Relaxed structures from a DFT study of a regular Si-Si bond near the interface of nitrided SiO2 on Si(001)

They can include metastable forms and reference structures, such as a clean host or a free molecule. Learned potentials proposed many of the starting structures, and made any amorphous part.

A reaction's end (H7N9O79SSi169), relaxed in r2SCAN:
265
Lattice="12.1738 0 0 0 12.1738 0 0.1774 0.0424 29.7856" pbc="T T T"
O 0.748 5.767 0.127
O 4.861 9.844 0.164
O 7.216 2.593 0.303
Si 10.698 11.719 0.332
Si 1.613 0.288 0.367
Si 4.033 5.38 0.549
Si 8.767 3.046 0.552
O 1.288 3.409 0.64
Si 10.765 7.878 0.596
Si 6.36 10.362 0.604
Si 5.783 1.914 0.663
Si 8.486 6.995 0.734
Si 3.415 9.277 0.721
Si 0.076 6.338 1.554
Si 9.792 1.257 1.732
Si 1.411 2.208 1.747
Si 10.944 9.873 1.808
Si 4.855 3.663 1.901
Si 8.613 4.961 1.884
Si 3.757 7.288 1.872
Si 7.348 8.645 1.906
Si 6.106 0.035 1.997
Si 2.42 10.936 1.965
Si 11.643 1.841 3.1
Si 10.561 5.439 3.088
Si 1.839 6.754 3.12
Si 8.027 0.615 3.215
Si 3.079 2.969 3.249
Si 6.739 4.322 3.196
Si 5.556 7.918 3.242
Si 9.166 9.286 3.246
Si 0.596 10.302 3.245
Si 4.242 11.642 3.297
Si 9.857 7.327 4.444
Si 0.036 0.026 4.529
Si 7.379 2.474 4.532
Si 11.055 3.649 4.521
Si 2.43 4.883 4.484
Si 6.148 6.105 4.599
Si 1.252 8.505 4.584
Si 4.898 9.76 4.568
Si 3.702 1.246 4.687
Si 8.579 11.028 4.66
Si 5.574 1.861 5.948
Si 9.207 3.08 5.889
Si 0.662 4.278 5.911
Si 4.27 5.488 5.88
Si 8.026 6.722 5.867
Si 11.602 7.918 5.918
Si 3.086 9.135 5.926
Si 6.723 10.38 5.939
Si 1.837 0.621 5.952
Si 10.43 11.614 5.96
Si 6.14 0.023 7.306
Si 9.804 1.269 7.286
Si 1.261 2.47 7.291
Si 4.917 3.691 7.276
Si 8.601 4.909 7.261
Si 0.046 6.102 7.277
Si 3.692 7.303 7.276
Si 7.374 8.534 7.254
Si 11.019 9.753 7.285
Si 2.471 10.958 7.285
Si 7.983 0.629 8.636
Si 3.093 3.071 8.644
Si 6.752 4.315 8.621
Si 10.408 5.516 8.647
Si 1.87 6.709 8.648
Si 5.537 7.915 8.617
Si 9.182 9.151 8.635
Si 4.299 11.581 8.64
Si 11.618 1.87 8.655
Si 0.668 10.339 8.657
Si 0.06 0.014 9.978
Si 3.684 1.234 9.987
Si 7.367 2.47 9.961
Si 11.029 3.706 10.004
Si 2.506 4.903 10.024
Si 6.15 6.124 10.02
Si 9.787 7.336 10.018
Si 1.26 8.516 10.035
Si 4.901 9.737 9.986
Si 8.576 10.971 9.997
Si 5.528 1.857 11.296
Si 9.192 3.096 11.32
Si 6.73 10.349 11.33
Si 10.422 11.571 11.333
Si 1.87 0.606 11.361
Si 0.682 4.288 11.378
Si 4.326 5.544 11.404
Si 7.972 6.723 11.396
Si 11.6 7.934 11.403
Si 3.086 9.129 11.391
Si 9.838 1.263 12.619
Si 6.08 12.188 12.632
Si 1.31 2.445 12.71
Si 4.985 3.678 12.679
Si 8.587 4.875 12.741
Si 7.34 8.556 12.743
Si 2.423 10.944 12.746
Si 12.218 6.096 12.751
Si 3.71 7.361 12.826
Si 10.996 9.78 12.76
Si 7.959 0.667 13.85
Si 11.649 1.817 14.039
Si 3.186 3.055 14.015
Si 4.268 11.563 14.039
Si 6.771 4.256 14.109
Si 10.417 5.421 14.12
Si 1.827 6.734 14.143
Si 9.157 9.187 14.097
Si 5.567 7.983 14.195
Si 0.612 10.359 14.192
Si 8.525 11.138 15.303
Si 3.753 1.232 15.385
Si 7.409 2.366 15.358
Si 2.521 4.841 15.364
Si 9.788 7.29 15.372
Si 12.188 0.054 15.53
Si 11.043 3.571 15.485
Si 6.164 6.052 15.494
Si 1.179 8.525 15.593
Si 4.96 9.888 15.551
Si 5.754 1.293 16.625
Si 1.864 0.921 16.748
Si 9.365 2.42 16.67
Si 0.877 3.871 16.706
Si 4.17 5.816 16.722
Si 7.931 6.979 16.721
Si 6.617 11.236 16.695
Si 10.113 12.183 16.689
Si 3.187 8.889 16.797
Si 11.375 8.08 16.88
H 10.792 9.45 16.931
O 3.706 7.354 17.025
O 7.269 8.504 17.003
O 1.385 2.409 17.288
H 5.582 1.854 17.991
O 0.711 4.898 17.961
O 2.326 12.158 18.022
O 9.025 3.224 18.106
O 4.232 5.156 18.218
N 9.96 11.349 18.239
N 3.011 9.484 18.441
O 0.417 10.479 18.383
N 7.183 10.814 18.359
Si 7.045 9.109 18.509
Si 1.959 10.788 18.817
Si 8.401 6.697 19.021
O 5.569 8.72 19.002
Si 8.475 11.673 19.1
Si 11.186 7.482 19.235
Si 11.197 10.588 19.204
O 8.198 1.102 19.29
O 8.134 8.292 19.411
Si 8.382 2.706 19.506
Si 0.836 5.242 19.534
O 7.138 5.854 19.557
Si 4.079 8.727 19.596
Si 3.807 5.583 19.732
N 9.941 6.222 19.674
O 0.426 6.81 19.719
O 6.907 3.296 19.881
O 3.714 7.186 19.937
N 10.966 9.032 20.049
O 2.332 4.989 20.072
O 11.867 4.372 20.29
O 1.978 11.009 20.421
O 11.343 11.719 20.383
Si 6.541 4.734 20.549
O 8.771 11.157 20.614
Si 10.347 4.822 20.705
O 4.943 4.919 20.681
N 9.391 3.312 20.796
O 4.066 9.602 20.966
H 1.308 0.907 21.059
H 0.369 2.566 21.337
Si 10.097 11.69 21.426
Si 2.937 10.545 21.646
Si 10.738 9.026 21.786
O 7.332 4.989 21.945
S 1.304 1.866 21.993
O 9.814 0.912 22.088
O 9.425 8.202 22.24
Si 9.296 2.414 22.313
O 10.469 5.361 22.25
O 3.506 11.905 22.299
O 10.498 10.509 22.427
O 12.039 8.471 22.58
O 2.181 9.677 22.764
O 7.83 2.248 23.026
O 5.856 0.491 23.094
O 10.351 3.034 23.351
Si 7.039 5.648 23.393
Si 10.966 4.51 23.544
O 5.441 5.545 23.472
O 7.44 7.211 23.544
Si 4.317 0.302 23.563
O 0.401 4.466 23.615
Si 0.95 9.093 23.614
Si 8.743 8.171 23.72
Si 6.99 1.231 23.99
O 2.886 5.241 24
O 3.862 1.753 24.157
O 8.385 9.655 24.296
O 7.773 4.777 24.547
O 7.941 0.09 24.574
Si 4.359 5.429 24.636
O 1.416 7.892 24.588
O 0.382 10.264 24.559
Si 1.564 4.639 24.714
H 9.669 7.543 24.656
O 4.155 11.38 24.744
O 10.352 5.056 24.93
Si 8.742 10.997 25.149
O 10.299 11.441 25.077
O 6.189 1.958 25.24
Si 4.628 2.453 25.433
O 1.873 3.288 25.539
O 4.655 4.076 25.477
O 4.495 6.782 25.513
Si 8.957 4.635 25.651
Si 11.671 10.909 25.732
O 1.099 5.643 25.872
O 5.352 9.38 25.904
Si 0.885 7.215 25.96
O 9.046 3.132 26.249
O 11.487 7.423 26.225
Si 4.352 10.645 26.152
Si 5.246 7.852 26.473
O 0.36 12.041 26.491
O 2.969 10.001 26.721
O 8.369 10.76 26.703
O 6.723 7.343 26.804
N 3.769 2.043 26.894
O 8.692 5.634 26.872
O 11.256 9.868 26.892
Si 2.284 2.928 27.067
O 1.677 7.782 27.235
O 9.201 8.186 27.244
Si 10.8 8.394 27.314
O 4.85 11.743 27.253
O 10.793 1.478 27.467
Si 8.133 7.002 27.491
Si 9.392 2.257 27.579
O 1.148 2.018 27.729
Si 2.851 8.736 27.738
Si 12.241 0.837 27.756
H 7.263 1.339 27.782
O 4.277 7.949 27.773
N 8.229 1.042 27.852
Si 4.206 0.846 28.045
O 2.336 4.239 28.045
Si 8.442 11.543 28.119
O 9.539 3.304 28.828
O 11.33 8.088 28.796
O 9.862 11.322 28.896
O 2.944 0.413 28.969
O 5.344 1.481 29.006
O 7.294 10.844 29.02
O 7.923 6.801 29.067
H 5.121 5.62 29.175
O 2.547 9.187 29.247
N 0.21 0.105 29.342
Si 2.091 4.696 29.6

A reaction's end (H7N9O79SSi169), relaxed in r2SCAN:
265
Lattice="12.1738 0 0 0 12.1738 0 0.1774 0.0424 29.7856" pbc="T T T"
O 0.752 5.769 0.121
O 4.865 9.84 0.165
O 7.221 2.59 0.305
Si 10.701 11.713 0.334
Si 1.618 0.284 0.366
Si 4.039 5.376 0.544
Si 8.771 3.042 0.558
O 1.29 3.412 0.644
Si 10.769 7.879 0.593
Si 6.363 10.356 0.605
Si 5.786 1.91 0.66
Si 8.49 6.993 0.734
Si 3.417 9.275 0.72
Si 0.081 6.336 1.549
Si 9.798 1.251 1.732
Si 1.419 2.204 1.743
Si 10.949 9.869 1.812
Si 4.861 3.659 1.897
Si 8.62 4.958 1.884
Si 3.763 7.283 1.867
Si 7.354 8.641 1.908
Si 6.11 0.03 1.993
Si 2.424 10.932 1.966
Si 11.652 1.83 3.096
Si 10.571 5.432 3.085
Si 1.847 6.745 3.116
Si 8.034 0.605 3.212
Si 3.089 2.961 3.245
Si 6.747 4.313 3.193
Si 5.563 7.908 3.24
Si 9.174 9.277 3.249
Si 0.603 10.292 3.245
Si 4.25 11.631 3.294
Si 9.87 7.316 4.443
Si 0.045 0.016 4.527
Si 7.389 2.463 4.526
Si 11.068 3.638 4.516
Si 2.44 4.873 4.48
Si 6.159 6.095 4.595
Si 1.263 8.495 4.582
Si 4.907 9.749 4.566
Si 3.711 1.235 4.68
Si 8.587 11.02 4.659
Si 1.849 0.611 5.947
Si 5.585 1.844 5.939
Si 9.22 3.065 5.881
Si 0.676 4.262 5.907
Si 4.283 5.475 5.875
Si 8.04 6.708 5.862
Si 11.617 7.903 5.917
Si 3.097 9.122 5.924
Si 6.732 10.367 5.937
Si 10.44 11.601 5.957
Si 7.391 8.52 7.247
Si 6.152 0.011 7.303
Si 9.817 1.256 7.282
Si 1.276 2.455 7.291
Si 4.927 3.67 7.263
Si 8.616 4.891 7.253
Si 0.063 6.082 7.274
Si 3.707 7.288 7.27
Si 11.035 9.74 7.28
Si 2.487 10.95 7.279
Si 7.998 0.611 8.632
Si 3.113 3.051 8.643
Si 6.765 4.284 8.602
Si 10.424 5.492 8.641
Si 1.891 6.682 8.644
Si 5.556 7.9 8.607
Si 9.2 9.132 8.629
Si 0.686 10.33 8.647
Si 4.312 11.572 8.637
Si 11.631 1.854 8.653
Si 3.703 1.22 9.997
Si 7.384 2.449 9.957
Si 11.043 3.685 10.007
Si 2.528 4.875 10.028
Si 6.156 6.089 9.99
Si 9.802 7.311 10.006
Si 1.287 8.502 10.009
Si 4.93 9.728 9.973
Si 8.6 10.952 9.99
Si 0.077 12.175 9.977
Si 5.555 1.836 11.303
Si 9.206 3.069 11.323
Si 6.759 10.332 11.325
Si 10.441 11.556 11.334
Si 1.881 0.6 11.366
Si 0.699 4.263 11.38
Si 4.356 5.511 11.404
Si 7.974 6.668 11.357
Si 11.628 7.922 11.37
Si 3.117 9.104 11.362
Si 9.859 1.242 12.633
Si 6.141 12.177 12.643
Si 1.316 2.429 12.741
Si 5.023 3.652 12.698
Si 8.592 4.847 12.738
Si 0.08 6.098 12.719
Si 7.327 8.486 12.688
Si 11.016 9.751 12.738
Si 2.46 10.917 12.709
Si 3.735 7.34 12.806
Si 8.011 0.653 13.908
Si 3.21 3.048 14.022
Si 9.153 9.074 14.009
Si 4.309 11.527 13.998
Si 11.637 1.812 14.081
Si 10.447 5.427 14.061
Si 1.86 6.72 14.122
Si 0.658 10.321 14.149
Si 6.815 4.204 14.154
Si 5.582 7.941 14.188
Si 8.442 10.952 15.21
Si 3.814 1.193 15.332
Si 2.563 4.853 15.365
Si 9.792 7.247 15.361
Si 7.524 2.35 15.467
Si 11.097 3.653 15.474
Si 6.181 6.021 15.511
Si 4.954 9.853 15.528
Si 12.241 12.173 15.494
Si 1.201 8.499 15.574
H 9.588 0.974 16.515
Si 5.788 1.266 16.613
Si 10.155 11.692 16.551
Si 1.944 0.905 16.701
Si 0.933 3.885 16.712
Si 7.936 6.963 16.731
Si 6.591 11.195 16.672
Si 4.19 5.817 16.75
Si 3.188 8.882 16.796
H 10.83 9.434 16.843
Si 9.466 2.768 16.907
Si 11.391 8.048 16.852
O 3.729 7.359 17.038
O 7.28 8.494 17.009
O 1.593 2.44 17.172
H 11.649 1.229 17.676
H 5.546 1.766 17.993
O 0.779 4.877 17.996
O 2.323 12.158 18.007
O 8.639 3.57 18.134
N 9.934 11.234 18.216
O 4.222 5.178 18.259
N 7.172 10.816 18.332
S 11.035 2.175 18.405
N 3.005 9.501 18.43
O 0.402 10.466 18.379
Si 7.046 9.107 18.512
Si 1.944 10.798 18.81
Si 8.385 6.673 19.029
O 5.563 8.739 19.005
Si 8.456 11.722 19.041
O 8.162 1.171 19.148
Si 11.176 7.473 19.234
Si 11.186 10.552 19.216
O 8.111 8.27 19.425
Si 8.26 2.776 19.517
Si 0.838 5.243 19.567
O 7.14 5.804 19.569
Si 4.071 8.764 19.598
N 9.938 6.222 19.672
O 0.425 6.818 19.701
Si 3.791 5.625 19.767
O 6.79 3.254 20.043
O 3.688 7.231 19.95
O 2.331 5.014 20.135
N 10.946 9.012 20.056
O 11.874 4.409 20.359
O 1.949 11.034 20.408
O 11.317 11.695 20.371
Si 6.506 4.751 20.614
O 8.718 11.259 20.576
Si 10.335 4.834 20.718
O 4.918 4.995 20.744
N 9.331 3.353 20.789
O 4.054 9.658 20.957
Si 10.06 11.714 21.397
Si 2.906 10.585 21.633
Si 10.697 9.029 21.789
O 7.326 5.042 21.984
O 9.84 0.945 22.066
Si 9.282 2.433 22.294
O 10.436 5.378 22.267
O 9.393 8.195 22.25
O 3.449 11.95 22.302
O 10.418 10.519 22.4
O 12.003 8.501 22.592
O 2.157 9.694 22.744
O 7.821 2.245 23.015
O 5.829 0.505 23.083
O 10.344 3.041 23.335
Si 7.031 5.669 23.439
Si 10.956 4.516 23.543
O 5.433 5.558 23.506
Si 4.29 0.321 23.557
O 0.391 4.461 23.614
O 7.425 7.23 23.611
Si 0.932 9.118 23.607
Si 8.738 8.181 23.743
Si 6.971 1.237 23.977
O 2.875 5.241 24.003
O 3.836 1.775 24.151
O 8.385 9.668 24.308
O 0.37 10.301 24.543
O 7.917 0.094 24.567
O 7.764 4.778 24.576
O 1.398 7.92 24.587
Si 1.549 4.645 24.716
Si 4.341 5.438 24.656
H 9.683 7.561 24.665
O 4.141 11.396 24.739
O 10.351 5.05 24.939
Si 8.734 11.015 25.15
O 10.289 11.471 25.075
O 6.171 1.968 25.226
Si 4.612 2.461 25.431
O 1.852 3.294 25.545
O 4.634 4.083 25.496
O 4.469 6.79 25.534
Si 8.959 4.637 25.667
Si 11.659 10.927 25.727
O 1.093 5.66 25.866
O 5.344 9.385 25.894
Si 0.878 7.232 25.957
Si 4.347 10.654 26.143
O 11.48 7.429 26.231
O 9.046 3.134 26.261
Si 5.239 7.862 26.477
O 0.357 12.049 26.491
O 2.965 10.014 26.719
O 8.368 10.773 26.704
O 6.715 7.346 26.805
N 3.759 2.04 26.891
O 8.698 5.642 26.885
O 11.243 9.877 26.875
Si 2.276 2.93 27.069
O 1.677 7.795 27.23
O 4.853 11.748 27.244
O 9.193 8.196 27.251
Si 10.791 8.405 27.313
O 10.792 1.476 27.476
Si 8.126 7.009 27.497
Si 9.392 2.258 27.589
O 1.145 2.02 27.741
Si 2.847 8.75 27.738
Si 12.241 0.838 27.763
H 7.263 1.341 27.799
O 4.278 7.97 27.781
N 8.229 1.044 27.864
Si 4.206 0.846 28.041
O 2.335 4.242 28.044
Si 8.443 11.544 28.124
O 9.546 3.306 28.836
O 11.33 8.11 28.794
O 9.864 11.317 28.898
O 2.948 0.406 28.967
O 5.345 1.484 29.001
O 7.296 10.838 29.021
O 7.914 6.807 29.072
H 5.124 5.614 29.168
O 2.543 9.196 29.248
N 0.213 0.098 29.344
Si 2.095 4.696 29.6

A reaction's end (H7N9O79SSi169), relaxed in r2SCAN:
265
Lattice="12.1738 0 0 0 12.1738 0 0.1774 0.0424 29.7856" pbc="T T T"
O 0.749 5.766 0.123
O 4.862 9.842 0.163
O 7.215 2.594 0.302
Si 10.697 11.715 0.332
Si 1.612 0.287 0.367
Si 4.033 5.379 0.549
Si 8.766 3.044 0.553
O 1.285 3.408 0.641
Si 10.763 7.877 0.597
Si 6.361 10.359 0.606
Si 5.782 1.916 0.663
Si 8.485 6.993 0.736
Si 3.415 9.278 0.723
Si 0.076 6.336 1.551
Si 9.791 1.255 1.731
Si 1.41 2.207 1.747
Si 10.943 9.872 1.81
Si 4.854 3.663 1.902
Si 8.613 4.959 1.886
Si 3.756 7.288 1.871
Si 7.347 8.643 1.908
Si 6.104 0.035 1.995
Si 2.42 10.937 1.967
Si 11.641 1.839 3.099
Si 10.561 5.439 3.088
Si 1.838 6.753 3.119
Si 8.025 0.615 3.215
Si 3.078 2.969 3.25
Si 6.738 4.321 3.197
Si 5.554 7.917 3.243
Si 9.165 9.285 3.247
Si 0.595 10.302 3.245
Si 4.243 11.642 3.297
Si 9.856 7.326 4.445
Si 0.035 0.025 4.53
Si 7.378 2.473 4.532
Si 11.055 3.648 4.521
Si 2.429 4.883 4.484
Si 6.147 6.104 4.599
Si 1.252 8.505 4.584
Si 4.897 9.76 4.568
Si 3.701 1.246 4.688
Si 8.577 11.028 4.66
Si 5.574 1.861 5.949
Si 9.206 3.08 5.889
Si 0.661 4.278 5.911
Si 4.269 5.489 5.88
Si 8.025 6.723 5.868
Si 11.601 7.918 5.918
Si 3.085 9.135 5.926
Si 6.722 10.38 5.94
Si 1.836 0.621 5.952
Si 10.428 11.614 5.96
Si 6.139 0.024 7.307
Si 9.803 1.27 7.286
Si 1.261 2.47 7.292
Si 4.916 3.692 7.276
Si 8.6 4.909 7.262
Si 0.046 6.102 7.277
Si 3.691 7.303 7.276
Si 7.374 8.534 7.255
Si 11.019 9.753 7.285
Si 2.471 10.958 7.286
Si 7.982 0.63 8.637
Si 3.093 3.072 8.645
Si 6.751 4.316 8.621
Si 10.407 5.517 8.647
Si 1.869 6.709 8.648
Si 5.537 7.916 8.617
Si 9.182 9.152 8.635
Si 4.298 11.582 8.64
Si 11.617 1.871 8.656
Si 0.668 10.34 8.657
Si 0.06 0.015 9.978
Si 3.683 1.235 9.988
Si 7.367 2.471 9.961
Si 11.029 3.707 10.004
Si 2.506 4.904 10.024
Si 6.15 6.125 10.02
Si 9.787 7.337 10.018
Si 1.26 8.517 10.034
Si 4.901 9.738 9.985
Si 8.576 10.972 9.997
Si 5.528 1.858 11.296
Si 9.192 3.098 11.32
Si 6.729 10.35 11.329
Si 10.422 11.573 11.334
Si 1.87 0.608 11.361
Si 0.681 4.29 11.379
Si 4.325 5.545 11.404
Si 7.971 6.725 11.396
Si 11.599 7.936 11.403
Si 3.085 9.131 11.39
Si 9.839 1.265 12.62
Si 6.082 12.189 12.632
Si 1.31 2.447 12.711
Si 4.985 3.68 12.679
Si 8.587 4.877 12.741
Si 7.339 8.559 12.742
Si 2.423 10.945 12.747
Si 12.218 6.098 12.751
Si 3.71 7.363 12.826
Si 10.996 9.782 12.76
Si 7.96 0.669 13.851
Si 11.65 1.818 14.04
Si 3.187 3.057 14.016
Si 4.269 11.565 14.037
Si 6.771 4.258 14.11
Si 10.418 5.422 14.12
Si 1.826 6.739 14.143
Si 9.156 9.19 14.096
Si 5.566 7.986 14.195
Si 0.612 10.362 14.193
Si 8.527 11.141 15.304
Si 3.754 1.232 15.384
Si 7.411 2.369 15.359
Si 2.521 4.846 15.362
Si 9.787 7.293 15.369
Si 12.191 0.056 15.533
Si 11.044 3.573 15.486
Si 6.164 6.055 15.494
Si 1.179 8.529 15.594
Si 4.959 9.892 15.552
Si 5.754 1.296 16.623
Si 9.368 2.421 16.671
Si 0.88 3.873 16.705
Si 4.169 5.822 16.719
Si 7.933 6.98 16.721
Si 6.618 11.24 16.692
Si 10.115 12.187 16.692
Si 1.868 0.921 16.751
Si 3.186 8.894 16.801
Si 11.371 8.086 16.876
H 10.789 9.456 16.925
O 3.706 7.36 17.026
O 7.273 8.508 17.001
O 1.393 2.413 17.273
H 5.582 1.855 17.991
O 0.717 4.899 17.961
O 2.335 12.153 18.017
O 9.029 3.226 18.107
O 4.23 5.161 18.216
N 9.963 11.355 18.243
N 3.011 9.488 18.445
O 0.418 10.484 18.388
N 7.185 10.819 18.355
Si 7.049 9.114 18.505
Si 1.958 10.795 18.825
Si 8.403 6.7 19.023
O 5.573 8.727 18.997
Si 8.475 11.677 19.1
Si 11.183 7.486 19.231
Si 11.197 10.591 19.208
O 8.2 1.105 19.293
O 8.135 8.296 19.41
Si 8.389 2.708 19.508
Si 0.837 5.256 19.53
O 7.135 5.861 19.559
Si 4.084 8.734 19.595
Si 3.813 5.591 19.729
N 9.941 6.225 19.677
O 0.433 6.827 19.702
O 6.912 3.3 19.879
O 3.727 7.193 19.941
N 10.96 9.032 20.047
O 2.334 5.008 20.08
O 11.875 4.403 20.305
O 1.976 11.002 20.431
O 11.338 11.708 20.396
Si 6.544 4.736 20.547
O 8.762 11.156 20.613
Si 10.351 4.825 20.711
O 4.942 4.915 20.679
N 9.396 3.313 20.799
O 4.075 9.603 20.97
S 1.059 1.953 21.186
Si 10.086 11.683 21.43
H 2.016 1.119 21.605
Si 2.936 10.533 21.647
H 1.716 3.021 21.659
Si 10.731 9.022 21.784
O 7.33 4.99 21.945
O 9.805 0.902 22.099
O 9.423 8.193 22.24
Si 9.306 2.41 22.312
O 10.46 5.358 22.261
O 3.498 11.9 22.307
O 10.482 10.501 22.432
O 12.038 8.473 22.575
O 2.188 9.665 22.77
O 7.834 2.25 23.026
O 5.856 0.494 23.082
O 10.358 3.025 23.357
Si 7.039 5.645 23.394
Si 10.967 4.503 23.547
O 5.44 5.541 23.473
O 7.436 7.208 23.548
Si 4.323 0.297 23.564
O 0.402 4.476 23.623
Si 0.945 9.091 23.612
Si 8.742 8.167 23.721
Si 6.992 1.232 23.982
O 2.884 5.233 23.995
O 3.851 1.753 24.139
O 8.383 9.651 24.297
O 7.772 4.773 24.548
O 0.38 10.271 24.549
O 7.932 0.084 24.571
Si 4.357 5.427 24.634
O 1.401 7.891 24.593
Si 1.562 4.644 24.723
H 9.668 7.539 24.657
O 4.171 11.384 24.751
O 10.353 5.045 24.936
Si 8.738 10.995 25.147
O 10.294 11.443 25.074
O 6.178 1.953 25.228
Si 4.619 2.449 25.424
O 1.869 3.287 25.539
O 4.648 4.071 25.474
O 4.488 6.779 25.512
Si 8.955 4.629 25.653
Si 11.665 10.905 25.727
O 1.116 5.647 25.887
O 5.354 9.374 25.908
Si 0.879 7.216 25.968
O 11.478 7.405 26.234
Si 4.36 10.644 26.158
O 9.039 3.126 26.25
Si 5.24 7.847 26.476
O 0.354 12.034 26.491
O 2.972 10.006 26.721
O 8.368 10.758 26.702
O 6.714 7.331 26.809
N 3.764 2.032 26.884
O 8.688 5.628 26.874
O 11.25 9.856 26.878
Si 2.281 2.922 27.066
O 1.664 7.799 27.239
O 9.192 8.181 27.243
Si 10.791 8.387 27.313
O 4.857 11.741 27.259
O 10.79 1.473 27.466
Si 8.127 6.995 27.494
Si 9.389 2.253 27.581
O 1.144 2.013 27.726
Si 2.846 8.742 27.74
Si 12.237 0.832 27.757
H 7.261 1.335 27.792
O 4.267 7.945 27.772
N 8.227 1.038 27.857
Si 4.206 0.845 28.045
O 2.34 4.23 28.047
Si 8.442 11.539 28.119
O 9.539 3.302 28.828
O 11.322 8.093 28.797
O 9.864 11.317 28.893
O 2.944 0.414 28.968
O 5.34 1.49 29.003
O 7.296 10.837 29.021
O 7.921 6.796 29.07
H 5.119 5.615 29.173
O 2.547 9.194 29.248
N 0.209 0.102 29.343
Si 2.092 4.693 29.6
